Relaxed structures from a DFT study of Sc on C's site in SiC (P63mc); 4H polytype, hexagonal (h) C site, Sc relaxed off the site, like an interstitial beside a vacancy

They can include metastable forms, forms that only their symmetry keeps from distorting, and reference structures, such as a clean host or a free molecule. Many lattices were held, and may come from another functional.

A supercell with the defect (35 C, 1 Sc and 36 Si atoms, charge +1), relaxed in r2SCAN:
72
Lattice="9.228 0 0 4.614 7.9917 0 0 0 10.0714" pbc="T T T"
Si 9.224 5.337 0
Si 12.297 5.332 0.02
Si 10.756 7.99 -0.001
C 7.492 2.778 1.729
C 3.045 0.018 1.907
C 6.129 0.007 1.887
C 9.189 0.033 1.887
C 4.612 2.696 1.856
C 10.719 2.681 1.888
C 6.123 5.314 1.857
C 9.21 5.344 1.887
C 12.285 5.339 1.904
Si 8.944 1.94 2.239
Si 3.129 1.833 2.447
Si 6.128 7.03 2.447
Si 6.109 1.779 2.507
Si 4.593 4.452 2.523
Si 7.666 4.476 2.508
Si 10.745 4.464 2.541
Si 9.211 7.113 2.53
Si 12.273 7.111 2.541
Sc 1.162 1.107 3.734
C 3.118 1.802 4.434
C 6.22 1.759 4.384
C 4.634 4.429 4.408
C 7.739 4.388 4.386
C 10.793 4.52 4.427
C 12.249 7.042 4.426
C 6.148 7.054 4.433
C 9.224 7.105 4.416
Si 7.954 2.512 4.896
Si 4.682 2.66 5.038
Si 6.189 5.271 5.038
Si 9.228 5.332 5.037
Si 10.762 7.99 5.037
Si 3.099 5.316 5.057
Si 7.739 7.963 5.094
Si 10.843 2.871 5.219
Si 13.702 7.821 5.22
C 7.765 2.62 6.862
C 4.641 2.65 6.914
C 3.097 5.316 6.94
C 6.178 5.312 6.915
C 9.238 5.326 6.924
C 7.697 7.988 6.95
C 10.772 7.984 6.923
C 1.587 2.689 7.037
C 4.617 7.936 7.038
Si 6.198 3.526 7.478
Si 1.544 0.884 7.577
Si 4.631 0.884 7.562
Si 7.692 0.878 7.564
Si 3.126 3.56 7.597
Si 9.238 3.554 7.564
Si 4.633 6.169 7.598
Si 7.702 6.203 7.562
Si 10.778 6.209 7.558
C 7.672 0.895 9.447
C 6.126 3.567 9.358
C 9.213 3.564 9.448
C 1.529 0.893 9.464
C 4.606 0.891 9.455
C 3.082 3.563 9.475
C 4.608 6.205 9.476
C 7.684 6.221 9.455
C 10.765 6.217 9.451
Si 4.619 2.676 10.038
Si 7.633 2.697 9.965
Si 6.144 5.317 10.038
Si 3.064 0.007 10.068
Si 9.214 0.002 10.057
Si 10.757 2.675 10.057

A supercell with the defect (127 C, 1 Sc and 128 Si atoms, charge +1), relaxed in r2SCAN:
256
Lattice="12.304 0 0 6.152 10.6556 0 0 0 20.1428" pbc="T T T"
C 10.561 2.782 1.718
C 3.042 0.018 1.909
C 6.129 0.01 1.887
C 9.206 0.006 1.874
C 12.264 0.029 1.883
C 4.625 2.697 1.865
C 7.648 2.677 1.869
C 13.795 2.683 1.884
C 6.139 5.335 1.879
C 12.286 5.342 1.875
C 15.367 5.335 1.886
C 9.195 5.356 1.869
C 7.667 7.964 1.865
C 10.746 8.005 1.887
C 13.829 7.999 1.888
C 16.905 7.998 1.885
Si 12.012 1.942 2.234
Si 3.135 1.835 2.452
Si 6.145 1.783 2.519
Si 9.166 1.783 2.492
Si 7.677 4.448 2.512
Si 4.609 4.466 2.521
Si 10.731 4.49 2.495
Si 13.824 4.472 2.53
Si 6.128 7.096 2.52
Si 9.219 7.106 2.521
Si 12.291 7.118 2.518
Si 15.368 7.111 2.523
Si 7.668 9.687 2.456
Si 10.755 9.774 2.527
Si 13.823 9.773 2.518
Si 16.882 9.767 2.53
Sc 1.15 1.118 3.743
C 3.108 1.806 4.442
C 6.179 1.781 4.412
C 9.298 1.756 4.376
C 4.632 4.448 4.414
C 7.716 4.429 4.404
C 10.817 4.396 4.377
C 13.884 4.551 4.422
C 6.158 7.089 4.414
C 9.239 7.083 4.413
C 12.301 7.118 4.411
C 15.382 7.106 4.415
C 7.677 9.727 4.444
C 16.846 9.68 4.421
C 10.771 9.767 4.418
C 13.83 9.768 4.411
Si 11.02 2.519 4.901
Si 6.161 0.005 5.044
Si 7.752 2.654 5.028
Si 6.181 5.314 5.042
Si 9.271 5.284 5.027
Si 12.304 5.347 5.034
Si 10.767 7.983 5.044
Si 13.844 7.992 5.042
Si 15.366 10.647 5.033
Si 4.653 2.684 5.061
Si 3.112 5.364 5.054
Si 4.604 7.946 5.053
Si 7.694 7.954 5.06
Si 9.279 10.625 5.101
Si 13.917 2.899 5.224
Si 18.295 10.479 5.22
C 7.729 2.648 6.913
C 10.847 2.618 6.87
C 4.645 2.662 6.942
C 3.101 5.326 6.939
C 6.176 5.315 6.928
C 9.261 5.304 6.913
C 12.321 5.322 6.924
C 4.629 7.972 6.939
C 7.708 7.967 6.941
C 10.776 7.986 6.928
C 13.853 7.986 6.926
C 15.394 10.646 6.923
C 12.314 10.651 6.928
C 1.593 2.692 7.042
C 6.156 10.595 7.041
C 9.241 10.648 6.956
Si 9.288 3.518 7.516
Si 1.549 0.88 7.588
Si 4.636 0.887 7.577
Si 7.708 0.877 7.558
Si 10.774 0.878 7.583
Si 6.192 3.54 7.561
Si 12.316 3.549 7.584
Si 3.13 3.566 7.616
Si 4.636 6.203 7.574
Si 7.72 6.186 7.56
Si 10.783 6.205 7.558
Si 13.857 6.21 7.563
Si 6.166 8.826 7.614
Si 9.239 8.86 7.577
Si 12.315 8.873 7.561
Si 15.392 8.869 7.563
C 7.699 0.877 9.448
C 9.254 3.534 9.426
C 10.778 6.209 9.448
C 1.546 0.881 9.468
C 4.623 0.883 9.461
C 10.771 0.879 9.467
C 6.173 3.541 9.451
C 12.312 3.548 9.468
C 3.105 3.554 9.488
C 4.629 6.205 9.461
C 7.707 6.199 9.451
C 13.854 6.208 9.455
C 6.163 8.85 9.487
C 9.235 8.87 9.461
C 12.312 8.873 9.451
C 15.391 8.87 9.454
Si 1.552 2.663 10.086
Si 4.637 2.66 10.091
Si 7.712 2.655 10.066
Si 10.778 2.656 10.083
Si 3.09 5.328 10.093
Si 6.168 5.317 10.078
Si 9.246 5.311 10.066
Si 12.314 5.325 10.081
Si 4.62 7.978 10.092
Si 7.704 7.972 10.09
Si 10.776 7.984 10.078
Si 13.851 7.986 10.077
Si 6.159 10.642 10.086
Si 9.238 10.649 10.085
Si 12.315 10.649 10.078
Si 15.386 10.646 10.081
C 1.544 2.663 11.968
C 4.624 2.661 11.97
C 7.699 2.66 11.954
C 10.771 2.661 11.965
C 3.081 5.33 11.973
C 6.158 5.324 11.962
C 9.235 5.321 11.954
C 12.309 5.328 11.965
C 4.615 7.987 11.972
C 7.697 7.985 11.97
C 10.771 7.989 11.961
C 13.846 7.99 11.963
C 6.156 10.651 11.968
C 9.233 10.653 11.967
C 12.309 10.652 11.961
C 15.382 10.651 11.964
Si 3.082 1.775 12.594
Si 6.16 1.773 12.589
Si 9.233 1.773 12.589
Si 12.309 1.774 12.593
Si 4.619 4.44 12.594
Si 7.697 4.437 12.586
Si 10.772 4.438 12.589
Si 13.846 4.441 12.595
Si 6.156 7.101 12.594
Si 9.235 7.1 12.589
Si 12.308 7.104 12.593
Si 15.381 7.104 12.6
Si 7.695 9.764 12.594
Si 10.771 9.766 12.592
Si 13.845 9.766 12.592
Si 16.92 9.765 12.595
C 3.074 1.78 14.485
C 6.149 1.777 14.479
C 9.225 1.779 14.48
C 12.302 1.78 14.484
C 4.612 4.444 14.486
C 7.688 4.444 14.477
C 10.765 4.445 14.48
C 13.84 4.445 14.486
C 6.15 7.108 14.485
C 9.227 7.11 14.479
C 12.302 7.11 14.484
C 15.376 7.109 14.49
C 7.688 9.772 14.485
C 10.764 9.772 14.485
C 13.838 9.771 14.484
C 16.915 9.771 14.486
Si 3.072 0.004 15.104
Si 6.147 0.003 15.104
Si 9.221 0.003 15.101
Si 12.3 0.004 15.101
Si 4.61 2.667 15.102
Si 7.682 2.665 15.093
Si 10.76 2.669 15.096
Si 13.838 2.668 15.101
Si 6.149 5.331 15.1
Si 9.224 5.336 15.092
Si 12.3 5.334 15.101
Si 15.376 5.332 15.105
Si 7.687 7.996 15.102
Si 10.762 7.997 15.104
Si 13.837 7.996 15.107
Si 16.914 7.995 15.105
C 3.063 0.008 16.995
C 6.138 0.006 16.994
C 9.212 0.005 16.988
C 12.292 0.008 16.99
C 4.6 2.669 16.992
C 7.669 2.667 16.974
C 10.748 2.674 16.984
C 13.829 2.671 16.99
C 6.139 5.335 16.987
C 9.215 5.345 16.974
C 12.292 5.339 16.988
C 15.369 5.335 16.993
C 7.678 8.002 16.992
C 10.754 8.001 16.994
C 13.83 7.999 16.995
C 16.906 7.998 16.993
Si 1.522 0.896 17.614
Si 4.599 0.894 17.619
Si 7.674 0.895 17.613
Si 10.747 0.893 17.603
Si 3.061 3.56 17.615
Si 6.136 3.56 17.608
Si 9.194 3.571 17.58
Si 12.289 3.564 17.602
Si 4.601 6.222 17.619
Si 7.674 6.224 17.608
Si 10.751 6.224 17.613
Si 13.83 6.224 17.619
Si 6.136 8.887 17.615
Si 9.215 8.888 17.619
Si 12.291 8.886 17.622
Si 15.366 8.885 17.619
C 1.514 0.899 19.517
C 4.591 0.896 19.522
C 7.667 0.896 19.511
C 10.736 0.901 19.496
C 3.053 3.562 19.514
C 6.126 3.564 19.501
C 9.162 3.587 19.451
C 12.275 3.566 19.496
C 4.595 6.223 19.515
C 7.665 6.226 19.502
C 10.745 6.227 19.511
C 13.825 6.224 19.514
C 6.129 8.89 19.514
C 9.207 8.89 19.521
C 12.286 8.887 19.519
C 15.362 8.885 19.514
Si 10.687 2.708 20.02
Si 3.051 0.012 20.132
Si 6.133 0.007 20.138
Si 9.205 0.006 20.127
Si 12.277 0.013 20.118
Si 4.599 2.68 20.114
Si 7.659 2.677 20.118
Si 13.815 2.678 20.117
Si 6.133 5.337 20.13
Si 9.201 5.346 20.118
Si 12.286 5.342 20.127
Si 15.362 5.339 20.137
Si 7.667 7.993 20.114
Si 10.749 8.002 20.138
Si 13.826 7.999 20.139
Si 16.898 7.998 20.137

A supercell with the defect (35 C, 1 Sc and 36 Si atoms, charge +1), relaxed in HSE06 with r2SCAN's correction to the forces for the k-mesh:
72
Lattice="9.2062 0 0 4.6031 7.9728 0 0 0 10.0483" pbc="T T T"
Si 6.118 0 -0.001
Si 9.193 5.326 0
Si 12.259 5.321 0.021
C 7.463 2.777 1.722
C 3.029 0.023 1.906
C 6.108 0.01 1.883
C 9.162 0.039 1.887
C 4.596 2.694 1.851
C 10.684 2.675 1.888
C 6.101 5.303 1.852
C 9.182 5.334 1.883
C 12.249 5.329 1.901
Si 8.913 1.944 2.236
Si 3.119 1.836 2.441
Si 6.109 7.016 2.441
Si 6.091 1.779 2.502
Si 4.578 4.447 2.518
Si 7.644 4.471 2.503
Si 10.715 4.458 2.538
Si 9.185 7.102 2.525
Si 12.24 7.1 2.537
Sc 1.16 1.113 3.72
C 3.105 1.809 4.421
C 6.211 1.765 4.374
C 4.623 4.427 4.398
C 7.722 4.383 4.376
C 10.768 4.519 4.418
C 12.22 7.034 4.417
C 6.13 7.05 4.421
C 9.201 7.099 4.406
Si 7.942 2.508 4.878
Si 6.131 0.005 5.026
Si 4.668 2.66 5.024
Si 3.09 5.31 5.046
Si 6.172 5.266 5.025
Si 9.204 5.326 5.026
Si 7.715 7.953 5.082
Si 10.809 2.87 5.208
Si 13.666 7.812 5.209
C 7.746 2.615 6.84
C 3.07 0 6.934
C 4.624 2.646 6.897
C 3.085 5.307 6.925
C 6.159 5.303 6.898
C 9.212 5.317 6.908
C 10.742 7.969 6.908
C 1.58 2.686 7.024
C 4.601 7.919 7.025
Si 4.612 0.883 7.545
Si 7.667 0.877 7.546
Si 6.178 3.517 7.455
Si 9.209 3.547 7.547
Si 7.676 6.19 7.545
Si 10.746 6.195 7.541
Si 1.532 0.883 7.56
Si 3.113 3.552 7.581
Si 4.615 6.154 7.582
C 6.099 3.557 9.331
C 1.513 0.889 9.444
C 4.583 0.887 9.433
C 7.641 0.891 9.426
C 9.179 3.554 9.427
C 7.653 6.205 9.434
C 10.727 6.2 9.429
C 3.062 3.553 9.455
C 4.584 6.189 9.456
Si 7.605 2.693 9.939
Si 3.047 0.009 10.046
Si 9.183 0.004 10.036
Si 4.601 2.671 10.014
Si 10.722 2.67 10.036
Si 6.121 5.305 10.014

A supercell with the defect (35 C, 1 Sc and 36 Si atoms, charge +1), relaxed in PBEsol with r2SCAN's correction to the forces for the k-mesh:
72
Lattice="9.2371 0 0 4.6185 7.9995 0 0 0 10.0796" pbc="T T T"
Si 3.056 0.009 0
Si 6.138 0 0
Si 9.223 5.344 0
Si 12.299 5.339 0.021
C 7.486 2.788 1.73
C 3.037 0.024 1.914
C 6.128 0.01 1.889
C 9.193 0.041 1.895
C 4.613 2.705 1.856
C 10.72 2.683 1.896
C 6.121 5.317 1.857
C 12.289 5.347 1.907
C 9.212 5.353 1.89
Si 8.946 1.949 2.245
Si 3.131 1.845 2.446
Si 6.127 7.038 2.446
Si 6.111 1.785 2.513
Si 4.591 4.463 2.526
Si 7.67 4.486 2.514
Si 10.749 4.473 2.547
Si 9.215 7.126 2.534
Si 12.28 7.125 2.545
Sc 1.184 1.105 3.717
C 3.117 1.816 4.435
C 6.233 1.773 4.391
C 4.638 4.443 4.411
C 7.748 4.396 4.392
C 10.802 4.534 4.431
C 6.148 7.075 4.435
C 9.232 7.123 4.421
C 12.261 7.061 4.429
Si 7.973 2.514 4.894
Si 6.151 0.007 5.043
Si 4.685 2.669 5.041
Si 6.192 5.284 5.041
Si 9.233 5.344 5.043
Si 3.101 5.328 5.063
Si 7.74 7.981 5.098
Si 10.846 2.873 5.219
Si 13.717 7.843 5.221
C 7.771 2.624 6.86
C 4.639 2.655 6.919
C 3.095 5.325 6.947
C 6.18 5.322 6.92
C 9.242 5.335 6.931
C 10.777 7.995 6.93
C 3.079 0 6.957
C 1.583 2.694 7.044
C 4.617 7.948 7.046
Si 6.2 3.528 7.477
Si 1.537 0.887 7.584
Si 4.627 0.886 7.569
Si 7.692 0.88 7.57
Si 3.123 3.564 7.603
Si 9.239 3.559 7.57
Si 4.631 6.175 7.604
Si 7.702 6.211 7.569
Si 10.781 6.216 7.565
C 6.119 3.569 9.358
C 1.517 0.893 9.473
C 4.596 0.89 9.464
C 7.666 0.894 9.457
C 3.071 3.565 9.484
C 9.21 3.566 9.457
C 4.599 6.21 9.485
C 7.678 6.227 9.464
C 10.762 6.221 9.459
Si 4.616 2.68 10.044
Si 7.632 2.701 9.97
Si 6.141 5.322 10.044
Si 9.213 0.004 10.068
Si 10.757 2.678 10.069
